Relaxed structures from a DFT study of Ca on Ga's site next to interstitial H in GaN (P63mc)

They can include metastable forms, forms that only their symmetry keeps from distorting, and reference structures, such as a clean host or a free molecule. Many lattices were held, and may come from another functional. Learned potentials proposed many of the starting structures, and made any amorphous part.

A supercell with the defect (1 Ca, 35 Ga, 1 H and 36 N atoms), relaxed in r2SCAN:
73
Lattice="-7.9599 2.7574 5.1846 7.9599 -2.7574 5.1846 4.7759 8.2721 5.1846" pbc="T T T"
N 0.009 1.832 2.12
Ga -1.586 0.925 2.612
Ga 1.587 0.922 2.647
N 6.183 -1.939 4.478
N 4.791 0.915 4.545
N -3.127 3.674 4.537
N 3.188 3.677 4.537
N -1.593 0.915 4.575
N 1.611 0.91 4.601
N 0.014 3.684 4.571
Ga 4.75 -0.934 5.182
Ga -3.17 1.827 5.191
Ga -0.006 1.846 5.176
Ga 3.215 1.844 5.166
Ga 6.378 1.867 5.175
Ga -1.559 4.607 5.182
Ga 1.6 4.583 5.188
Ga 4.758 4.599 5.189
Ga 3.124 7.342 5.183
N 4.768 -0.92 7.146
N -3.209 1.849 7.123
N 3.215 1.85 7.112
N 6.385 1.848 7.134
N -1.609 4.61 7.121
N 1.614 4.598 7.126
N 4.775 4.6 7.139
N 7.963 4.594 7.134
N -0.001 7.334 7.129
N 3.175 7.358 7.137
N -0.019 1.848 7.179
N -4.776 4.597 7.159
N 6.36 7.351 7.156
Ga 1.603 0.915 7.598
Ga -1.645 0.895 7.772
Ga 4.811 0.926 7.756
Ga 7.968 0.912 7.794
Ga -3.17 3.672 7.787
Ga -0.002 3.735 7.77
Ga 3.188 3.677 7.776
Ga 6.37 3.682 7.773
Ga 9.55 3.67 7.781
Ga -4.779 6.449 7.779
Ga -1.599 6.438 7.782
Ga 1.597 6.43 7.778
Ga 4.754 6.436 7.779
Ga 7.962 6.427 7.788
Ga 0.005 9.16 7.762
H 2.838 0.2 9.223
N 2.006 0.683 9.555
N 9.524 3.637 9.725
N 3.183 3.685 9.733
N 6.359 3.682 9.723
N 0.006 3.883 9.662
N 4.762 6.435 9.721
N 7.924 6.424 9.729
N -1.615 6.473 9.731
N 1.621 6.459 9.722
N 0.023 9.146 9.726
N -3.21 9.202 9.734
Ca 0.135 1.756 10.253
Ga 3.323 1.902 10.425
Ga 1.59 4.638 10.367
Ga 4.782 4.611 10.369
Ga 7.956 4.586 10.36
Ga 0.016 7.318 10.366
Ga 6.355 7.327 10.356
Ga 3.188 7.358 10.374
Ga -1.588 9.961 10.422
N 1.594 4.596 12.32
N 4.773 4.6 12.319
N 3.182 7.335 12.312
N 6.365 7.321 12.302
Ga 4.767 6.435 12.962

A supercell with the defect (1 Ca, 35 Ga, 1 H and 36 N atoms), relaxed in HSE06:
73
Lattice="-7.9599 2.7574 5.1846 7.9599 -2.7574 5.1846 4.7759 8.2721 5.1846" pbc="T T T"
N 0.011 1.831 2.128
Ga -1.585 0.924 2.613
Ga 1.588 0.921 2.649
N 6.182 -1.942 4.477
N 4.791 0.915 4.546
N -3.129 3.675 4.538
N 3.187 3.677 4.537
N -1.593 0.915 4.577
N 1.612 0.909 4.603
N 0.013 3.684 4.573
Ga 4.75 -0.937 5.179
Ga -3.169 1.827 5.191
Ga -0.006 1.846 5.174
Ga 3.216 1.844 5.166
Ga 6.379 1.868 5.173
Ga -1.56 4.606 5.181
Ga 1.599 4.583 5.187
Ga 4.759 4.598 5.187
Ga 3.123 7.341 5.181
N 4.769 -0.921 7.145
N -3.208 1.849 7.124
N 3.215 1.85 7.113
N 6.384 1.847 7.134
N -1.608 4.61 7.121
N 1.615 4.599 7.126
N 4.775 4.6 7.139
N 7.963 4.594 7.134
N -0.001 7.335 7.13
N 3.176 7.357 7.137
N -0.016 1.847 7.181
N -4.776 4.597 7.158
N 6.36 7.351 7.155
Ga 1.605 0.914 7.597
Ga -1.645 0.894 7.771
Ga 4.81 0.925 7.755
Ga 7.969 0.911 7.795
Ga -3.17 3.672 7.786
Ga 0 3.736 7.769
Ga 3.188 3.678 7.774
Ga 6.371 3.681 7.771
Ga 9.55 3.669 7.78
Ga -4.779 6.449 7.778
Ga -1.599 6.438 7.781
Ga 1.597 6.431 7.777
Ga 4.755 6.435 7.778
Ga 7.962 6.426 7.787
Ga 0.006 9.162 7.76
H 2.835 0.201 9.231
N 2.002 0.685 9.558
N 9.523 3.636 9.725
N 3.184 3.685 9.733
N 6.359 3.682 9.723
N 0.008 3.886 9.66
N 4.763 6.435 9.722
N 7.923 6.423 9.729
N -1.615 6.474 9.731
N 1.621 6.461 9.722
N 0.022 9.15 9.726
N -3.208 9.202 9.735
Ca 0.129 1.76 10.257
Ga 3.323 1.902 10.424
Ga 1.589 4.64 10.365
Ga 4.782 4.611 10.368
Ga 7.956 4.585 10.359
Ga 0.016 7.321 10.364
Ga 6.355 7.327 10.356
Ga 3.188 7.358 10.373
Ga -1.588 9.961 10.422
N 1.594 4.596 12.32
N 4.773 4.6 12.319
N 3.182 7.335 12.312
N 6.365 7.322 12.302
Ga 4.767 6.435 12.961

A supercell with the defect (1 Ca, 35 Ga, 1 H and 36 N atoms), relaxed in PBEsol:
73
Lattice="-7.9599 2.7574 5.1846 7.9599 -2.7574 5.1846 4.7759 8.2721 5.1846" pbc="T T T"
N 0.009 1.832 2.115
Ga -1.585 0.925 2.61
Ga 1.587 0.922 2.646
N 6.187 -1.936 4.481
N 4.79 0.916 4.545
N -3.129 3.675 4.537
N 3.187 3.678 4.537
N -1.594 0.915 4.573
N 1.611 0.91 4.599
N 0.014 3.685 4.57
Ga 4.751 -0.934 5.181
Ga -3.17 1.826 5.192
Ga -0.007 1.845 5.174
Ga 3.214 1.844 5.166
Ga 6.377 1.865 5.176
Ga -1.559 4.607 5.182
Ga 1.598 4.583 5.188
Ga 4.758 4.598 5.189
Ga 3.124 7.344 5.184
N 4.768 -0.92 7.145
N -3.208 1.849 7.124
N 6.384 1.848 7.134
N 3.214 1.851 7.112
N -1.608 4.61 7.121
N 1.613 4.598 7.126
N 4.775 4.6 7.139
N 7.963 4.594 7.134
N -0.001 7.335 7.13
N 3.175 7.358 7.137
N -0.019 1.848 7.177
N -4.776 4.598 7.16
N 6.359 7.351 7.157
Ga 1.603 0.916 7.599
Ga -1.645 0.895 7.774
Ga 4.809 0.926 7.756
Ga 7.968 0.911 7.792
Ga -3.17 3.672 7.787
Ga -0.001 3.735 7.771
Ga 3.187 3.678 7.776
Ga 6.37 3.681 7.773
Ga 9.55 3.671 7.782
Ga -1.599 6.438 7.783
Ga 1.596 6.431 7.778
Ga 4.754 6.435 7.78
Ga 7.963 6.426 7.788
Ga -4.779 6.45 7.779
Ga 0.005 9.162 7.761
H 2.859 0.187 9.223
N 2.011 0.68 9.553
N 9.524 3.638 9.726
N 3.182 3.687 9.733
N 6.359 3.682 9.723
N 0.005 3.879 9.664
N 4.761 6.435 9.721
N 7.925 6.424 9.729
N -1.615 6.473 9.731
N 1.621 6.458 9.722
N 0.022 9.148 9.726
N -3.211 9.202 9.734
Ca 0.14 1.754 10.251
Ga 3.321 1.904 10.426
Ga 1.588 4.637 10.368
Ga 4.781 4.611 10.369
Ga 7.956 4.586 10.361
Ga 0.015 7.319 10.366
Ga 6.354 7.327 10.356
Ga 3.187 7.358 10.374
Ga -1.591 9.961 10.424
N 1.593 4.597 12.321
N 4.773 4.6 12.319
N 3.181 7.336 12.312
N 6.364 7.321 12.301
Ga 4.767 6.436 12.962

A supercell with the defect (1 Ca, 35 Ga, 1 H and 36 N atoms), relaxed in RPBE:
73
Lattice="-7.9599 2.7574 5.1846 7.9599 -2.7574 5.1846 4.7759 8.2721 5.1846" pbc="T T T"
N 0.009 1.832 2.104
Ga -1.585 0.927 2.608
Ga 1.585 0.923 2.647
N 6.195 -1.93 4.485
N 4.791 0.915 4.546
N -3.126 3.675 4.538
N 3.187 3.678 4.536
N -1.594 0.916 4.571
N 1.61 0.911 4.602
N 0.015 3.684 4.568
Ga 4.753 -0.933 5.184
Ga -3.171 1.827 5.19
Ga -0.009 1.846 5.176
Ga 3.216 1.845 5.165
Ga 6.377 1.863 5.177
Ga -1.557 4.608 5.182
Ga 1.599 4.582 5.188
Ga 4.757 4.6 5.19
Ga 3.124 7.346 5.184
N 4.767 -0.919 7.147
N 6.384 1.848 7.134
N -3.209 1.85 7.123
N 3.215 1.852 7.112
N -1.609 4.61 7.122
N 1.613 4.597 7.126
N 4.775 4.6 7.14
N 7.963 4.595 7.134
N -0.002 7.334 7.13
N 3.174 7.359 7.137
N -0.022 1.85 7.179
N -4.779 4.597 7.162
N 6.359 7.354 7.158
Ga 1.6 0.917 7.593
Ga -1.645 0.897 7.775
Ga 4.809 0.926 7.758
Ga 7.968 0.91 7.79
Ga -3.171 3.672 7.787
Ga -0.002 3.735 7.773
Ga 3.187 3.678 7.777
Ga 6.37 3.682 7.773
Ga 9.55 3.671 7.782
Ga -1.6 6.438 7.784
Ga 1.596 6.43 7.778
Ga 4.753 6.436 7.779
Ga 7.963 6.427 7.788
Ga -4.779 6.45 7.778
Ga 0.004 9.162 7.762
H 2.85 0.192 9.217
N 2.012 0.679 9.551
N 9.524 3.638 9.726
N 3.181 3.686 9.733
N 6.358 3.683 9.723
N 0.005 3.867 9.669
N 4.761 6.435 9.721
N 7.927 6.425 9.729
N -1.616 6.471 9.732
N 1.621 6.457 9.722
N 0.023 9.144 9.727
N -3.212 9.205 9.735
Ca 0.147 1.748 10.251
Ga 3.323 1.904 10.428
Ga 1.587 4.635 10.368
Ga 4.78 4.611 10.369
Ga 7.956 4.587 10.36
Ga 0.015 7.315 10.367
Ga 6.354 7.326 10.355
Ga 3.187 7.359 10.374
Ga -1.59 9.959 10.425
N 1.593 4.596 12.32
N 4.773 4.6 12.319
N 3.181 7.337 12.313
N 6.364 7.32 12.302
Ga 4.767 6.437 12.963
